Relaxed surfaces of AlBO3 (Cc)

Miller indices refer to the conventional cell with roughly a = 8.6 Å, b = 5.1 Å, c = 4.5 Å, beta = 90.5°. A slab's termination, or an adsorbate's site, needn't be the most stable one. Unless it was free, the lattice is the bulk crystal's, which may come from another functional.

A (100) slab (12 Al, 12 B and 36 O atoms), relaxed in r2SCAN with the first 20 atoms held:
60
Lattice="4.4728 0 0 0 10.2778 0 0 0 26.4562" pbc="T T F"
O 0.556 2.081 11.33
O 2.792 3.058 11.33
O 0.556 7.22 11.33
O 2.792 8.197 11.33
B 3.579 1.799 11.736
B 1.343 3.339 11.736
B 3.579 6.938 11.736
B 1.343 8.478 11.736
O 3.399 1.43 13.038
O 1.163 3.709 13.038
O 3.399 6.569 13.038
O 1.163 8.848 13.038
Al 3.8 1.671 14.656
Al 1.564 3.468 14.656
Al 3.8 6.81 14.656
Al 1.564 8.607 14.656
O 1.028 1.815 15.126
O 3.264 3.324 15.126
O 1.028 6.953 15.126
O 3.264 8.463 15.126
O 2.355 0.314 6.905
O 0.119 4.825 6.905
O 2.355 5.456 6.905
O 0.119 9.961 6.905
B 1.122 0.363 7.495
B 3.359 4.776 7.495
B 1.122 5.505 7.494
B 3.359 9.912 7.494
O 0.915 1.056 8.664
O 3.151 4.083 8.664
O 0.916 6.198 8.664
O 3.152 9.219 8.664
Al 1.384 0.894 10.27
Al 3.62 4.245 10.27
Al 1.384 6.033 10.269
Al 3.62 9.384 10.269
O 3.076 0.755 10.78
O 0.84 4.384 10.78
O 3.076 5.894 10.782
O 0.84 9.523 10.782
O 2.957 0.473 15.637
O 0.721 4.666 15.637
O 2.949 5.645 15.703
O 0.713 9.772 15.703
B 1.501 5.886 16.043
B 3.738 9.53 16.043
B 1.525 0.757 16.117
B 3.761 4.382 16.117
O 1.233 6.182 17.381
O 3.469 9.235 17.381
O 1.462 0.948 17.479
O 3.699 4.19 17.479
Al 0.018 5.313 18.536
Al 2.255 10.103 18.536
Al 1.912 6.801 18.944
O 3.622 6.901 18.903
O 1.386 8.516 18.903
Al 4.149 8.616 18.944
O 1.195 5.486 19.776
O 3.431 9.931 19.776
